Relaxed crystal structures

Sr16V8O31 (P1), relaxed in r2SCAN+U:
{"group": "P1", "cell": {"a": 6.851, "b": 10.909, "c": 11.645, "alpha": 62.32, "beta": 77.55, "gamma": 89.91}, "sites": [["Sr", "1a", 0, 0, 0], ["Sr", "1a", 0.0008, 0.4964, 0.9999], ["Sr", "1a", 0.1908, 0.0598, 0.3893], ["Sr", "1a", 0.1923, 0.5651, 0.3861], ["Sr", "1a", 0.2367, 0.3656, 0.7568], ["Sr", "1a", 0.2577, 0.8842, 0.7446], ["Sr", "1a", 0.431, 0.426, 0.1485], ["Sr", "1a", 0.435, 0.9289, 0.144], ["Sr", "1a", 0.5011, 0.2474, 0.4993], ["Sr", "1a", 0.5091, 0.7686, 0.4867], ["Sr", "1a", 0.6794, 0.2908, 0.9019], ["Sr", "1a", 0.6926, 0.8116, 0.8882], ["Sr", "1a", 0.7536, 0.1308, 0.2451], ["Sr", "1a", 0.7617, 0.6351, 0.2383], ["Sr", "1a", 0.9348, 0.175, 0.6425], ["Sr", "1a", 0.9573, 0.6934, 0.6326], ["V", "1a", 0.2192, 0.213, 0.0715], ["V", "1a", 0.2233, 0.7199, 0.0678], ["V", "1a", 0.467, 0.5935, 0.8259], ["V", "1a", 0.468, 0.0895, 0.8212], ["V", "1a", 0.722, 0.9665, 0.5687], ["V", "1a", 0.7242, 0.4641, 0.5636], ["V", "1a", 0.9712, 0.343, 0.3171], ["V", "1a", 0.9708, 0.8465, 0.3171], ["O", "1a", 0.0891, 0.0224, 0.2005], ["O", "1a", 0.0925, 0.7763, 0.1957], ["O", "1a", 0.0955, 0.5285, 0.1942], ["O", "1a", 0.0978, 0.2825, 0.1925], ["O", "1a", 0.2106, 0.8028, 0.4008], ["O", "1a", 0.2117, 0.3103, 0.3982], ["O", "1a", 0.2305, 0.1311, 0.737], ["O", "1a", 0.2735, 0.6217, 0.7272], ["O", "1a", 0.3396, 0.1471, 0.9481], ["O", "1a", 0.34, 0.8939, 0.9482], ["O", "1a", 0.3519, 0.6495, 0.9445], ["O", "1a", 0.3553, 0.4059, 0.933], ["O", "1a", 0.4562, 0.6712, 0.1538], ["O", "1a", 0.4585, 0.1745, 0.1507], ["O", "1a", 0.4817, 0.0121, 0.4896], ["O", "1a", 0.4841, 0.5174, 0.5177], ["O", "1a", 0.594, 0.2873, 0.6944], ["O", "1a", 0.6006, 0.0296, 0.6898], ["O", "1a", 0.6006, 0.7787, 0.6913], ["O", "1a", 0.7097, 0.0477, 0.8982], ["O", "1a", 0.7133, 0.5472, 0.8679], ["O", "1a", 0.7283, 0.8821, 0.2402], ["O", "1a", 0.7361, 0.3863, 0.2342], ["O", "1a", 0.8434, 0.4135, 0.4411], ["O", "1a", 0.8439, 0.6625, 0.4478], ["O", "1a", 0.8459, 0.9145, 0.445], ["O", "1a", 0.8514, 0.1654, 0.44], ["O", "1a", 0.92, 0.4439, 0.6574], ["O", "1a", 0.9631, 0.9289, 0.6501], ["O", "1a", 0.9783, 0.2541, 0.9903], ["O", "1a", 0.9805, 0.7477, 0.9885]]}

Hg2VO4 (P21/c), relaxed in r2SCAN+U:
{"group": "P2_1/c", "cell": {"a": 3.661, "b": 16.686, "c": 14.787, "beta": 104.23}, "sites": [["Hg", "2a", 0, 0, 0], ["Hg", "2d", 0.5, 0, 0.5], ["Hg", "4e", -0.0326, 0.1713, 0.624], ["Hg", "4e", 0.1127, 0.1783, 0.1256], ["Hg", "4e", 0.2548, 0.5047, 0.7507], ["V", "4e", 0.1266, 0.6728, 0.1297], ["V", "4e", 0.3838, 0.1774, 0.881], ["O", "4e", 0.0425, 0.6074, 0.0422], ["O", "4e", 0.1216, 0.709, 0.6241], ["O", "4e", 0.194, 0.0522, 0.1259], ["O", "4e", 0.2227, 0.6243, 0.2293], ["O", "4e", 0.2911, 0.1133, 0.7924], ["O", "4e", 0.3634, 0.5636, 0.8756], ["O", "4e", 0.3792, 0.2044, 0.3764], ["O", "4e", 0.4833, 0.1274, 0.9798]]}

VB2O4 (Pbcn), relaxed in r2SCAN+U:
{"group": "Pbcn", "cell": {"a": 11.321, "b": 4.311, "c": 5.812}, "sites": [["V", "4c", 0, 0.3349, 0.25], ["B", "8d", 0.1929, 0.8057, 0.1104], ["O", "8d", 0.0854, 0.6938, 0.0743], ["O", "8d", 0.2052, 0.1273, 0.1322]]}

SrV10O15 (Cmce), relaxed in r2SCAN+U:
{"group": "Cmce", "cell": {"a": 11.558, "b": 10.162, "c": 9.466}, "sites": [["Sr", "4a", 0, 0, 0], ["V", "8f", 0, 0.1785, 0.3693], ["V", "16g", 0.1246, 0.0853, 0.6432], ["V", "16g", 0.2444, 0.1661, 0.1179], ["O", "4b", 0.5, 0, 0], ["O", "8d", 0.2588, 0, 0], ["O", "8e", 0.25, 0.3226, 0.25], ["O", "8f", 0, 0.1523, 0.7609], ["O", "16g", 0.122, 0.2612, 0.0048], ["O", "16g", 0.1252, 0.0875, 0.2561]]}
